Relaxed point defects in CaSn3O7 (Cc)

Each is one defect in a periodic cell, named by the atoms that it adds and removes. Nearby atoms may have rearranged, and its site needn't be the most stable one. Unless it was free, the lattice is the bulk crystal's, which may come from another functional.

One O vacancy (Ca8O55Sn24, charge +2), loosely relaxed in r2SCAN:
87
Lattice="4.7377 2.6098 9.0244 6.6262 0 -9.1463 3.3131 10.4392 -4.5731" pbc="T T T"
O 8.275 7.49 -10.075
O 9.546 10.293 -9.756
Sn 8.18 3.944 -8.869
Sn 8.187 9.153 -8.859
O 11.894 10.573 -7.938
O 6.65 2.946 -7.774
O 6.621 8.188 -7.795
O 9.924 8.588 -7.746
Ca 9.799 6.365 -7.563
O 7.849 5.294 -7.414
O 7.931 10.601 -7.402
Sn 6.556 1.262 -6.605
Sn 6.529 6.505 -6.562
Sn 11.568 9.154 -6.515
O 10.178 5.055 -5.603
O 8.317 7.102 -5.564
O 10.183 10.331 -5.636
O 4.988 7.475 -5.475
O 8.228 1.852 -5.418
O 5.021 2.233 -5.449
Ca 8.19 4.075 -5.354
Ca 8.225 9.283 -5.442
O 11.436 7.466 -5.339
O 6.263 10.308 -5.164
O 6.232 5.135 -5.093
Sn 4.885 3.922 -4.266
Sn 4.894 9.16 -4.311
Sn 13.151 11.744 -4.318
Sn 10.079 11.866 -4.323
Sn 9.877 6.537 -4.245
O 8.475 5.46 -3.339
O 11.516 5.688 -3.258
O 6.828 8.613 -3.297
O 11.552 10.889 -3.306
Ca 6.605 1.117 -3.25
O 3.373 8.186 -3.187
O 9.731 8.367 -3.152
O 3.338 2.946 -3.138
O 9.784 3.039 -3.114
O 6.57 3.305 -3.104
O 12.943 8.253 -3.068
Ca 6.456 6.378 -3.008
O 4.645 10.535 -2.857
O 4.546 5.273 -2.806
Sn 11.417 9.151 -2.057
Sn 3.145 1.236 -2.048
Sn 8.233 3.973 -1.973
Sn 3.231 6.51 -1.977
Sn 8.217 8.989 -1.833
O 9.804 10.139 -1.209
O 6.913 10.308 -1.172
O 9.868 4.815 -0.998
O 6.821 4.989 -1.018
O 5.038 7.125 -0.969
O 1.669 2.239 -0.903
O 8.257 2.252 -0.83
Ca 4.818 3.987 -0.75
O 11.242 7.448 -0.795
Ca 4.899 9.31 -0.752
O 11.291 12.657 -0.755
O 8.142 7.339 -0.738
O 2.921 5.148 -0.523
O 4.879 1.669 -0.387
Sn 9.744 11.747 0.225
Sn 9.775 6.483 0.303
Sn 6.598 11.748 0.316
Sn 6.561 6.454 0.374
O 5.153 5.359 1.213
O 8.225 10.827 1.242
O 8.226 5.621 1.326
Ca 3.284 1.153 1.436
O 3.254 3.345 1.427
O 6.521 2.991 1.543
O 9.639 3.019 1.496
O 6.483 8.192 1.507
O 9.625 8.25 1.489
Sn 8.099 9.116 2.543
Sn 4.917 3.939 2.637
Sn 8.126 3.928 2.579
O 6.563 4.812 3.59
O 6.584 10.021 3.584
O 4.822 2.208 3.747
O 7.976 7.399 3.805
O 8.004 12.653 3.769
Sn 6.436 6.53 4.837
O 6.261 3.011 6.05
Sn 4.756 3.943 7.099

One Ca vacancy (Ca7O56Sn24, charge -2), loosely relaxed in r2SCAN:
87
Lattice="4.7377 2.6098 9.0244 6.6262 0 -9.1463 3.3131 10.4392 -4.5731" pbc="T T T"
O 8.285 7.498 -10.103
O 9.508 10.408 -9.644
Sn 8.221 3.932 -8.83
Sn 8.18 9.128 -8.842
O 10.01 8.554 -7.85
O 11.832 10.663 -7.893
O 6.65 2.949 -7.822
O 6.622 8.146 -7.764
O 7.857 5.455 -7.636
Ca 9.833 6.359 -7.56
O 7.863 10.463 -7.359
Sn 6.589 1.367 -6.508
Sn 6.603 6.42 -6.504
Sn 11.571 9.146 -6.52
O 10.098 4.979 -5.693
O 8.34 1.922 -5.555
O 8.356 7.156 -5.586
O 10.17 10.227 -5.615
O 4.98 2.29 -5.502
O 4.997 7.489 -5.488
O 11.454 7.407 -5.39
Ca 8.151 9.312 -5.239
O 6.205 10.408 -5.067
O 6.326 5.146 -5.013
Sn 4.938 3.944 -4.292
Sn 9.837 6.404 -4.314
Sn 4.88 9.15 -4.268
Sn 13.074 11.768 -4.319
Sn 9.902 11.732 -4.237
O 11.525 5.6 -3.34
O 6.686 8.551 -3.27
O 8.51 10.659 -3.309
O 11.541 10.855 -3.293
O 3.335 2.931 -3.226
O 8.518 5.562 -3.155
O 3.319 8.158 -3.217
O 9.785 8.225 -3.129
O 12.945 8.223 -3.086
Ca 6.488 1.116 -2.974
O 9.813 2.999 -3.025
O 6.502 3.302 -3.032
Ca 6.486 6.364 -2.979
O 4.544 5.287 -2.825
O 4.541 10.481 -2.785
Sn 11.402 9.092 -2.061
Sn 3.219 1.288 -1.99
Sn 8.221 3.931 -2.027
Sn 3.221 6.509 -1.994
Sn 8.251 9.139 -1.957
O 9.867 4.748 -0.964
O 6.873 5.033 -1.027
O 5.026 7.14 -0.981
O 9.892 9.997 -1.001
O 6.859 10.232 -1.041
O 5 1.841 -0.948
O 1.666 2.292 -0.949
O 11.28 7.353 -0.861
O 8.138 2.217 -0.785
Ca 4.883 4.05 -0.769
O 8.149 7.46 -0.752
O 11.28 12.642 -0.768
Ca 4.834 9.328 -0.678
O 2.939 5.144 -0.558
Sn 9.77 6.499 0.229
Sn 6.593 6.513 0.334
Sn 9.76 11.714 0.27
Sn 6.541 11.804 0.294
O 3.421 3.293 1.213
O 5.206 5.409 1.216
O 8.231 5.644 1.295
O 8.196 10.865 1.274
O 6.487 3.003 1.497
O 9.66 3.023 1.539
O 6.493 8.234 1.497
O 9.657 8.196 1.546
Ca 3.168 1.144 1.62
Sn 8.108 3.917 2.528
Sn 8.128 9.148 2.527
Sn 4.889 3.918 2.606
O 6.56 4.791 3.552
O 6.58 10.022 3.576
O 4.839 2.204 3.78
O 7.988 7.425 3.791
O 7.988 12.641 3.801
Sn 6.449 6.506 4.806
O 6.313 3.001 6.098
Sn 4.78 3.932 7.12

One Ca vacancy (Ca7O56Sn24, charge -1, atomic moments summing to 0.8 μB), loosely relaxed in r2SCAN:
87
Lattice="4.7377 2.6098 9.0244 6.6262 0 -9.1463 3.3131 10.4392 -4.5731" pbc="T T T"
O 8.288 7.496 -10.097
O 9.513 10.412 -9.652
Sn 8.222 3.919 -8.837
Sn 8.185 9.134 -8.849
O 11.837 10.665 -7.899
O 6.644 2.942 -7.833
O 6.629 8.146 -7.769
O 10.01 8.562 -7.85
O 7.859 5.426 -7.606
Ca 9.836 6.364 -7.577
O 7.864 10.462 -7.362
Sn 6.563 1.361 -6.525
Sn 6.61 6.449 -6.512
Sn 11.574 9.148 -6.522
O 10.089 4.982 -5.696
O 8.342 1.921 -5.559
O 8.352 7.156 -5.58
O 10.176 10.228 -5.615
O 4.975 2.295 -5.507
O 5.009 7.472 -5.472
O 11.453 7.406 -5.396
Ca 8.157 9.318 -5.242
O 6.208 10.406 -5.068
O 6.316 5.167 -4.989
Sn 4.914 3.928 -4.275
Sn 9.849 6.423 -4.321
Sn 4.884 9.154 -4.263
Sn 13.078 11.76 -4.317
Sn 9.905 11.733 -4.238
O 11.514 5.602 -3.343
O 6.681 8.558 -3.259
O 8.518 10.654 -3.312
O 11.542 10.856 -3.291
O 3.325 2.93 -3.225
O 8.498 5.53 -3.201
O 3.328 8.166 -3.211
O 6.512 3.297 -3.066
O 9.781 8.211 -3.118
O 12.943 8.223 -3.088
Ca 6.489 1.107 -2.978
O 9.81 2.998 -3.023
Ca 6.471 6.378 -2.945
O 4.543 5.283 -2.823
O 4.548 10.499 -2.776
Sn 11.405 9.098 -2.062
Sn 3.22 1.283 -1.995
Sn 8.21 3.908 -2.02
Sn 3.216 6.508 -1.995
Sn 8.25 9.145 -1.952
O 5.006 1.847 -0.955
O 1.663 2.287 -0.955
O 9.856 4.785 -1.009
O 6.875 5.025 -1.03
O 5.023 7.128 -0.974
O 9.891 9.994 -0.998
O 6.856 10.243 -1.037
O 8.143 2.213 -0.785
Ca 4.875 4.052 -0.752
O 11.285 7.37 -0.841
O 8.146 7.457 -0.757
O 11.284 12.642 -0.773
Ca 4.835 9.317 -0.677
O 2.93 5.144 -0.555
Sn 9.768 6.512 0.234
Sn 6.593 6.508 0.34
Sn 9.766 11.716 0.264
Sn 6.565 11.795 0.314
O 3.415 3.294 1.219
O 5.204 5.407 1.221
O 8.234 5.645 1.291
O 8.213 10.859 1.284
O 6.483 3.003 1.497
O 9.651 3.03 1.524
O 6.497 8.233 1.498
Ca 3.185 1.143 1.606
O 9.67 8.19 1.57
Sn 8.098 3.916 2.527
Sn 8.126 9.145 2.532
Sn 4.888 3.917 2.608
O 6.554 4.793 3.554
O 6.584 10.023 3.576
O 4.838 2.204 3.784
O 7.993 7.422 3.794
O 7.992 12.65 3.809
Sn 6.444 6.507 4.806
O 6.315 2.999 6.093
Sn 4.786 3.93 7.11

One Sn vacancy (Ca8O56Sn23, charge -4), loosely relaxed in r2SCAN:
87
Lattice="4.7377 2.6098 9.0244 6.6262 0 -9.1463 3.3131 10.4392 -4.5731" pbc="T T T"
O 8.388 7.406 -9.946
O 9.549 10.381 -9.676
Sn 8.229 9.148 -8.853
Sn 8.211 3.91 -8.824
O 11.794 10.644 -7.947
O 6.624 2.989 -7.786
O 6.645 8.152 -7.804
O 10.015 8.559 -7.807
Ca 9.846 6.38 -7.591
O 7.895 5.282 -7.358
O 7.879 10.454 -7.372
Sn 6.475 1.286 -6.599
Sn 6.551 6.544 -6.555
Sn 11.612 9.174 -6.523
O 8.308 1.897 -5.612
O 10.139 5.014 -5.628
O 8.36 7.188 -5.591
O 4.951 7.536 -5.573
O 10.204 10.182 -5.542
O 4.993 2.311 -5.444
O 11.463 7.394 -5.381
Ca 8.123 4.073 -5.244
Ca 8.134 9.385 -5.181
O 6.201 5.249 -5.063
O 6.081 10.269 -5.148
Sn 4.475 9.223 -4.455
Sn 4.899 3.928 -4.251
Sn 9.876 6.535 -4.258
Sn 10.241 11.668 -4.11
O 6.684 3.329 -3.357
O 8.43 5.507 -3.357
O 11.515 5.644 -3.313
O 8.643 10.73 -3.295
O 3.283 2.901 -3.249
O 9.717 3.103 -3.228
O 6.893 8.605 -3.234
O 9.863 8.21 -3.054
O 11.646 10.771 -3.087
Ca 6.386 6.501 -2.982
O 3.908 7.997 -2.978
O 4.499 10.555 -2.926
Ca 6.5 1.17 -2.816
O 4.602 5.144 -2.701
Sn 3.178 1.251 -2.003
Sn 8.209 3.961 -1.981
Sn 3.268 6.436 -1.957
Sn 11.469 9.131 -2.01
Sn 8.304 9.179 -1.94
O 9.841 4.891 -1.079
O 6.849 5.088 -1.078
O 6.84 10.268 -1.086
O 4.812 1.809 -0.958
O 7.705 2.292 -1.04
O 1.635 2.279 -0.93
Ca 4.828 9.26 -0.91
O 9.895 9.974 -0.918
O 5.007 7.057 -0.822
O 11.327 7.435 -0.756
O 8.174 7.464 -0.762
O 11.293 12.639 -0.755
Ca 4.945 3.961 -0.621
O 2.978 5.08 -0.481
Sn 9.758 6.528 0.232
Sn 9.761 11.732 0.249
Sn 6.587 6.504 0.345
Sn 6.544 11.739 0.303
O 8.203 10.857 1.234
O 5.211 5.376 1.276
O 8.212 5.712 1.312
O 3.347 3.264 1.359
O 6.491 8.205 1.439
Ca 3.208 1.039 1.454
O 6.498 3.009 1.51
O 9.57 3.221 1.502
O 9.666 8.224 1.515
Sn 8.109 9.102 2.505
Sn 4.912 3.895 2.633
Sn 8.1 3.957 2.555
O 6.545 4.796 3.575
O 6.628 9.826 3.562
O 7.822 12.755 3.564
O 4.83 2.208 3.786
O 8.013 7.376 3.802
Sn 6.454 6.517 4.815
O 6.309 3.051 5.995
O 6.375 8.15 6.143
Sn 4.747 3.944 7.055

One Sn vacancy (Ca8O56Sn23, charge -3, atomic moments summing to 0.8 μB), loosely relaxed in r2SCAN:
87
Lattice="4.7377 2.6098 9.0244 6.6262 0 -9.1463 3.3131 10.4392 -4.5731" pbc="T T T"
O 8.362 7.431 -9.988
O 9.544 10.377 -9.689
Sn 8.212 3.905 -8.821
Sn 8.225 9.149 -8.848
O 11.797 10.636 -7.941
O 6.618 2.981 -7.786
O 6.648 8.155 -7.807
O 10.006 8.557 -7.815
Ca 9.845 6.371 -7.589
O 7.893 5.277 -7.359
O 7.885 10.463 -7.374
Sn 6.497 1.303 -6.585
Sn 6.556 6.543 -6.557
Sn 11.598 9.149 -6.538
O 8.311 1.898 -5.599
O 10.141 5.017 -5.622
O 8.362 7.183 -5.591
O 4.95 7.534 -5.58
O 4.989 2.312 -5.457
O 10.215 10.171 -5.531
O 11.468 7.401 -5.377
Ca 8.125 4.081 -5.242
Ca 8.134 9.374 -5.179
O 6.2 5.251 -5.064
O 6.095 10.276 -5.145
Sn 4.513 9.213 -4.444
Sn 4.898 3.934 -4.254
Sn 9.877 6.536 -4.257
Sn 10.176 11.701 -4.143
O 6.682 3.331 -3.363
O 8.436 5.509 -3.352
O 11.515 5.649 -3.306
O 8.64 10.723 -3.29
O 3.292 2.901 -3.247
O 9.727 3.093 -3.214
O 6.879 8.609 -3.231
O 11.629 10.752 -3.158
O 9.862 8.216 -3.053
Ca 6.387 6.496 -2.979
O 3.907 8.001 -2.978
O 4.498 10.565 -2.93
Ca 6.507 1.178 -2.818
O 4.596 5.148 -2.704
Sn 3.186 1.253 -1.997
Sn 8.21 3.963 -1.985
Sn 3.268 6.441 -1.957
Sn 11.465 9.108 -2.004
Sn 8.298 9.175 -1.935
O 9.841 4.873 -1.061
O 6.848 5.084 -1.077
O 6.841 10.266 -1.081
O 7.716 2.29 -1.044
O 4.838 1.807 -0.943
O 1.641 2.277 -0.931
Ca 4.832 9.252 -0.923
O 9.907 9.984 -0.936
O 5.002 7.055 -0.811
O 11.328 7.424 -0.758
O 8.173 7.462 -0.755
O 11.295 12.626 -0.775
Ca 4.93 3.978 -0.628
O 2.961 5.094 -0.482
Sn 9.759 6.527 0.229
Sn 6.587 6.498 0.347
Sn 6.549 11.738 0.305
Sn 9.761 11.734 0.253
O 8.204 10.854 1.239
O 5.214 5.374 1.281
O 8.219 5.686 1.309
O 3.347 3.269 1.358
Ca 3.212 1.045 1.459
O 6.503 3.013 1.518
O 9.573 3.175 1.525
O 6.497 8.199 1.454
O 9.669 8.219 1.509
Sn 8.117 9.102 2.496
Sn 4.909 3.897 2.639
Sn 8.092 3.961 2.573
O 6.617 9.879 3.541
O 6.541 4.797 3.586
O 7.829 12.754 3.594
O 4.832 2.206 3.787
O 8.002 7.396 3.806
Sn 6.453 6.513 4.824
O 6.312 3.046 6.004
O 6.371 8.172 6.125
Sn 4.75 3.946 7.057

One interstitial O atom (Ca8O57Sn24, charge -2), loosely relaxed in r2SCAN:
89
Lattice="4.7377 2.6098 9.0244 6.6262 0 -9.1463 3.3131 10.4392 -4.5731" pbc="T T T"
O 8.248 7.374 -10.076
O 9.606 10.149 -9.817
Sn 8.198 9.087 -8.88
Sn 8.223 3.907 -8.808
O 11.847 10.455 -7.968
Ca 10.047 6.343 -7.801
O 6.652 2.99 -7.716
O 6.633 8.208 -7.74
O 9.698 8.512 -7.588
O 7.908 10.643 -7.53
O 7.993 5.439 -7.439
Sn 6.571 1.259 -6.575
Sn 6.542 6.493 -6.553
Sn 11.5 9.073 -6.421
O 10.21 10.642 -5.922
O 10.24 5.207 -5.699
Ca 8.396 9.259 -5.612
Ca 8.324 4.062 -5.534
O 5.016 2.139 -5.422
O 4.956 7.395 -5.449
O 8.089 1.88 -5.227
O 6.296 4.946 -5.198
O 7.943 7.111 -5.181
O 6.31 10.167 -5.199
O 10.422 8.389 -4.83
Sn 4.896 3.894 -4.287
Sn 4.897 9.113 -4.276
Sn 9.89 11.69 -4.274
Sn 13.084 11.716 -4.338
Sn 9.855 6.581 -4.224
O 8.577 5.226 -3.452
O 8.611 10.357 -3.46
Ca 6.605 1.136 -3.38
O 11.555 5.647 -3.349
Ca 6.633 6.342 -3.262
O 11.535 10.798 -3.339
O 3.326 2.993 -3.191
O 3.326 8.203 -3.163
O 9.801 2.918 -2.991
O 6.434 3.308 -2.926
O 4.613 5.422 -2.915
O 6.394 8.507 -2.884
O 4.662 10.631 -2.903
O 9.701 7.881 -2.58
Sn 11.364 9.054 -2.107
Sn 3.234 1.271 -1.992
Sn 3.191 6.473 -1.998
Sn 8.243 3.933 -1.933
Sn 8.22 9.105 -1.892
O 6.92 10.431 -1.164
O 6.92 5.195 -1.129
Ca 4.993 4.063 -1.022
O 9.91 4.829 -1.023
O 9.883 10.044 -1.015
O 1.676 2.184 -0.865
Ca 5.023 9.231 -0.901
O 11.316 12.563 -0.807
O 8.12 7.444 -0.666
O 11.368 7.397 -0.715
O 4.712 1.902 -0.622
O 8.185 2.361 -0.637
O 2.972 4.961 -0.619
O 4.737 7.057 -0.635
Sn 9.768 6.535 0.229
Sn 9.764 11.73 0.245
Sn 6.584 6.494 0.44
Sn 6.57 11.686 0.381
O 5.284 5.096 1.065
O 6.619 8.377 1.227
Ca 3.372 1.097 1.287
O 8.26 5.567 1.304
O 8.245 10.851 1.293
O 9.683 2.987 1.505
O 9.679 8.24 1.488
O 6.481 2.823 1.6
O 3.113 3.276 1.677
Sn 8.13 3.828 2.519
Sn 8.088 9.094 2.491
Sn 4.936 3.909 2.648
O 5.478 7.096 3.016
O 6.627 4.66 3.588
O 6.573 10.01 3.558
O 8.077 7.387 3.747
O 8.003 12.625 3.796
O 4.813 2.286 3.891
Sn 6.454 6.491 4.669
O 6.308 8.197 6.006
O 6.336 3.015 6.081
Sn 4.802 3.923 7.089

One interstitial O atom (Ca8O57Sn24, charge -1, atomic moments summing to 0.9 μB), loosely relaxed in r2SCAN:
89
Lattice="4.7377 2.6098 9.0244 6.6262 0 -9.1463 3.3131 10.4392 -4.5731" pbc="T T T"
O 8.264 7.381 -10.057
O 9.603 10.159 -9.824
Sn 8.199 9.103 -8.886
Sn 8.223 3.905 -8.822
O 11.864 10.474 -8.025
Ca 10.016 6.353 -7.818
O 6.653 2.994 -7.719
O 6.647 8.209 -7.735
O 9.735 8.532 -7.592
O 7.978 5.438 -7.457
O 7.92 10.637 -7.523
Sn 6.565 1.263 -6.587
Sn 6.542 6.492 -6.557
Sn 11.525 9.158 -6.505
O 10.215 10.613 -5.909
O 10.232 5.208 -5.7
Ca 8.31 4.059 -5.566
Ca 8.399 9.242 -5.623
O 5.01 2.146 -5.427
O 4.963 7.39 -5.441
O 8.088 1.887 -5.246
O 6.288 4.949 -5.207
O 7.971 7.098 -5.184
O 6.323 10.151 -5.201
O 10.547 8.265 -4.883
Sn 4.9 3.891 -4.288
Sn 4.899 9.113 -4.279
Sn 9.892 11.7 -4.271
Sn 13.082 11.716 -4.321
Sn 9.835 6.515 -4.189
O 8.543 5.191 -3.456
O 8.624 10.346 -3.486
Ca 6.605 1.142 -3.39
O 11.547 5.632 -3.323
Ca 6.615 6.339 -3.282
O 11.53 10.784 -3.337
O 3.345 2.982 -3.155
O 3.328 8.204 -3.159
O 9.807 2.91 -2.986
O 6.423 3.297 -2.923
O 4.605 5.411 -2.919
O 6.4 8.505 -2.895
O 4.66 10.638 -2.918
O 9.708 7.927 -2.655
Sn 11.38 9.064 -2.065
Sn 3.24 1.251 -1.981
Sn 3.203 6.479 -1.997
Sn 8.237 3.909 -1.935
Sn 8.221 9.117 -1.91
O 6.915 5.189 -1.159
O 6.921 10.434 -1.178
Ca 4.987 4.056 -1.008
O 9.9 4.826 -1.029
Ca 5.012 9.248 -0.952
O 9.882 10.042 -1.012
O 1.682 2.175 -0.858
O 11.307 12.576 -0.804
O 4.751 7.069 -0.656
O 11.35 7.391 -0.726
O 8.126 7.477 -0.661
O 4.726 1.893 -0.623
O 8.179 2.341 -0.64
O 2.975 4.97 -0.619
Sn 9.766 6.524 0.245
Sn 6.586 11.712 0.347
Sn 9.767 11.727 0.255
Sn 6.592 6.491 0.365
O 5.285 5.168 1.105
Ca 3.377 1.102 1.279
O 8.248 5.572 1.286
O 6.559 8.286 1.349
O 8.237 10.832 1.281
O 9.669 2.994 1.504
O 9.668 8.236 1.496
O 6.475 2.857 1.587
O 3.127 3.288 1.661
Sn 8.12 3.849 2.525
Sn 8.096 9.092 2.512
Sn 4.937 3.922 2.648
O 5.365 7.176 3.205
O 6.617 4.715 3.588
O 6.571 10.019 3.551
O 8.044 7.366 3.76
O 8 12.613 3.801
O 4.829 2.291 3.884
Sn 6.487 6.476 4.787
O 6.31 8.197 6.036
O 6.337 3.01 6.088
Sn 4.803 3.897 7.115

One interstitial Ca atom (Ca9O56Sn24, charge +2), loosely relaxed in r2SCAN:
89
Lattice="4.7377 2.6098 9.0244 6.6262 0 -9.1463 3.3131 10.4392 -4.5731" pbc="T T T"
O 8.27 7.536 -10.044
O 9.536 10.41 -9.624
Sn 8.227 4.058 -8.809
Sn 8.211 9.161 -8.821
O 6.658 2.892 -7.863
O 9.994 8.529 -7.857
O 11.787 10.609 -7.884
O 6.685 8.122 -7.716
Ca 9.841 6.4 -7.407
O 7.849 10.5 -7.36
O 7.944 5.216 -7.219
Sn 6.526 1.321 -6.482
Sn 6.541 6.451 -6.526
Sn 11.533 9.12 -6.528
O 10.129 10.169 -5.6
O 8.317 1.865 -5.55
O 4.975 2.29 -5.479
O 8.389 7.126 -5.525
O 4.988 7.415 -5.504
O 10.34 4.835 -5.373
O 11.416 7.387 -5.375
Ca 8.065 9.326 -5.289
Ca 8.169 4.04 -5.152
O 6.084 10.384 -5.129
O 6.252 5.151 -5.034
Sn 4.874 9.019 -4.255
Sn 13.056 11.603 -4.257
Sn 9.907 11.693 -4.261
Sn 4.898 3.929 -4.248
Sn 9.855 6.646 -4.166
O 3.306 2.934 -3.273
O 8.56 5.427 -3.313
O 6.673 8.524 -3.281
O 8.471 10.678 -3.324
O 9.778 2.986 -3.189
O 6.704 3.339 -3.215
O 11.593 5.814 -3.202
O 11.499 10.835 -3.244
O 3.371 8.172 -3.036
O 9.81 8.296 -3.013
O 12.967 8.268 -2.982
O 4.429 10.631 -3.034
Ca 6.495 1.155 -2.923
Ca 6.512 6.32 -2.92
O 4.529 5.256 -2.78
Sn 3.238 1.336 -1.973
Sn 8.218 9.179 -1.952
Sn 11.423 9.169 -1.96
Sn 8.291 3.934 -1.875
Sn 3.254 6.529 -1.898
O 6.785 10.281 -1.135
O 5.047 1.884 -0.962
O 6.837 4.993 -1.007
O 5.086 7.122 -0.986
O 9.849 10.035 -0.977
O 9.753 4.928 -0.943
O 8.167 2.149 -0.803
O 2.061 2.498 -0.799
Ca 4.813 4.075 -0.772
O 8.121 7.473 -0.788
O 11.306 7.508 -0.689
Ca 4.799 9.275 -0.726
O 11.283 12.627 -0.743
Ca 11.618 3.851 -0.608
O 2.969 5.314 -0.358
Sn 6.599 6.53 0.327
Sn 9.723 6.551 0.269
Sn 6.535 11.633 0.331
Sn 9.83 11.628 0.321
O 8.204 10.791 1.23
O 5.196 5.487 1.253
O 3.385 3.353 1.378
O 8.176 5.664 1.374
Ca 3.123 1.162 1.467
O 6.551 2.989 1.476
O 9.651 3.023 1.506
O 6.474 8.231 1.493
O 9.643 8.213 1.534
Sn 4.982 3.895 2.392
Sn 8.086 9.127 2.535
Sn 8.119 3.906 2.569
O 6.44 4.687 3.706
O 6.523 9.849 3.656
O 7.923 12.17 3.744
O 8.014 7.415 3.773
O 4.872 2.317 3.915
Sn 6.489 6.688 4.842
Sn 4.823 3.938 5.28
O 6.314 2.97 6.141

One interstitial Ca atom (Ca9O56Sn24, charge +3, atomic moments summing to 0.9 μB), loosely relaxed in r2SCAN:
89
Lattice="4.7377 2.6098 9.0244 6.6262 0 -9.1463 3.3131 10.4392 -4.5731" pbc="T T T"
O 8.267 7.527 -10.044
O 9.513 10.399 -9.656
Sn 8.221 4.061 -8.813
Sn 8.207 9.147 -8.827
O 6.605 2.877 -7.938
O 9.988 8.526 -7.856
O 11.78 10.616 -7.894
O 6.685 8.113 -7.703
Ca 9.829 6.392 -7.405
O 7.837 10.479 -7.36
O 7.915 5.2 -7.209
Sn 6.516 1.328 -6.501
Sn 6.544 6.462 -6.49
Sn 11.534 9.12 -6.539
O 8.304 1.877 -5.569
O 10.124 10.15 -5.597
O 4.974 2.303 -5.495
O 8.406 7.085 -5.469
O 4.987 7.414 -5.485
O 10.347 4.854 -5.364
O 11.446 7.39 -5.376
Ca 8.057 9.308 -5.281
Ca 8.204 4.04 -5.14
O 6.074 10.393 -5.133
O 6.296 5.164 -4.984
Sn 4.903 3.939 -4.259
Sn 9.905 11.679 -4.261
Sn 9.916 6.674 -4.162
Sn 4.879 9.017 -4.244
Sn 13.068 11.585 -4.242
O 3.32 2.931 -3.287
O 6.675 8.532 -3.28
O 8.466 10.678 -3.325
O 9.765 2.999 -3.19
O 6.726 3.31 -3.245
O 8.66 5.458 -3.161
O 11.612 5.8 -3.191
O 11.498 10.841 -3.235
O 3.374 8.175 -3.024
O 9.817 8.305 -3.006
O 12.971 8.267 -2.978
O 4.425 10.644 -3.05
Ca 6.473 1.117 -2.942
Ca 6.517 6.34 -2.881
O 4.536 5.251 -2.776
Sn 3.249 1.338 -1.98
Sn 8.217 9.185 -1.952
Sn 11.424 9.178 -1.96
Sn 8.194 3.83 -1.875
Sn 3.26 6.526 -1.892
O 6.779 10.279 -1.137
O 5.063 1.879 -0.978
O 6.822 4.965 -1.003
O 9.686 4.965 -1.017
O 5.102 7.119 -0.995
O 9.846 10.026 -0.965
O 8.174 2.106 -0.807
O 2.079 2.51 -0.804
Ca 4.78 4.065 -0.755
O 8.122 7.476 -0.784
Ca 11.647 3.848 -0.675
O 11.292 7.498 -0.702
Ca 4.791 9.275 -0.74
O 11.281 12.618 -0.748
O 2.957 5.323 -0.348
Sn 6.595 6.526 0.332
Sn 9.709 6.632 0.305
Sn 6.532 11.633 0.319
Sn 9.831 11.621 0.323
O 8.198 10.808 1.24
O 5.189 5.493 1.251
O 8.198 5.657 1.341
O 9.644 3.056 1.45
O 3.365 3.369 1.396
Ca 3.126 1.174 1.474
O 6.554 2.989 1.457
O 6.484 8.237 1.493
O 9.645 8.242 1.567
Sn 4.987 3.895 2.38
Sn 8.118 3.896 2.568
Sn 8.075 9.156 2.552
O 6.446 4.684 3.693
O 6.511 9.855 3.665
O 8.026 7.422 3.766
O 7.923 12.173 3.75
O 4.865 2.316 3.904
Sn 6.511 6.694 4.849
Sn 4.834 3.932 5.257
O 6.314 2.974 6.14

One interstitial Sn atom (Ca8O56Sn25, charge +4), loosely relaxed in r2SCAN:
89
Lattice="4.7377 2.6098 9.0244 6.6262 0 -9.1463 3.3131 10.4392 -4.5731" pbc="T T T"
O 8.305 7.521 -10.057
O 9.574 10.337 -9.611
Sn 8.239 4.055 -8.844
Sn 8.207 9.131 -8.805
O 6.611 2.85 -7.866
O 9.993 8.535 -7.805
O 11.784 10.64 -7.842
O 6.687 8.1 -7.738
Ca 9.834 6.392 -7.448
O 7.836 10.482 -7.361
O 7.93 5.183 -7.243
Sn 6.558 6.458 -6.522
Sn 11.543 9.14 -6.485
Sn 6.536 1.335 -6.328
O 8.339 1.88 -5.56
O 10.142 10.198 -5.573
O 8.389 7.1 -5.528
O 4.971 7.447 -5.53
O 4.949 2.264 -5.418
O 10.352 4.825 -5.388
O 11.429 7.399 -5.382
Ca 8.102 9.315 -5.286
Ca 8.186 4.067 -5.151
O 6.119 10.378 -5.105
O 6.254 5.155 -5.039
Sn 4.918 9.016 -4.27
Sn 13.047 11.61 -4.268
Sn 4.89 3.946 -4.24
Sn 9.872 6.645 -4.179
Sn 9.895 11.71 -4.245
O 8.601 5.42 -3.284
O 6.67 8.535 -3.277
O 8.482 10.681 -3.304
O 3.282 2.973 -3.172
O 9.768 2.979 -3.21
O 6.696 3.325 -3.223
O 11.593 5.816 -3.221
O 11.503 10.862 -3.232
O 3.381 8.231 -3.106
O 4.363 10.784 -3.15
O 9.808 8.295 -3.023
O 12.968 8.301 -3.031
Ca 6.464 1.143 -2.882
Ca 6.552 6.329 -2.917
O 4.556 5.3 -2.813
Sn 3.196 1.299 -1.982
Sn 8.224 9.18 -1.95
Sn 11.432 9.17 -1.982
Sn 8.293 3.891 -1.923
Sn 3.258 6.544 -1.947
O 6.759 10.252 -1.126
O 9.87 4.857 -0.971
O 6.909 4.986 -1.01
O 5.081 7.081 -0.991
O 9.859 10.01 -0.973
O 4.986 1.877 -0.946
O 8.186 2.166 -0.784
O 1.706 2.321 -0.794
Ca 4.866 4.089 -0.818
O 8.123 7.459 -0.798
O 11.311 12.608 -0.777
O 11.302 7.48 -0.711
O 2.97 5.25 -0.451
Ca 4.845 9.19 -0.533
Sn 11.448 3.891 -0.279
Sn 6.605 6.504 0.335
Sn 9.707 6.616 0.259
Sn 6.546 11.619 0.341
Sn 9.836 11.62 0.293
O 5.188 5.466 1.233
O 8.212 10.796 1.235
O 3.377 3.326 1.296
O 8.218 5.66 1.35
Ca 3.156 1.147 1.516
O 6.551 3.002 1.467
O 9.719 3.085 1.466
O 6.463 8.243 1.474
O 9.655 8.225 1.533
Sn 4.962 3.883 2.383
Sn 8.092 9.118 2.515
Sn 8.114 3.901 2.565
O 6.571 9.931 3.632
O 6.457 4.693 3.692
O 7.914 12.43 3.733
O 8.011 7.406 3.757
O 4.86 2.312 3.898
Sn 6.488 6.675 4.831
Sn 4.828 3.928 5.294
O 6.335 2.933 6.094
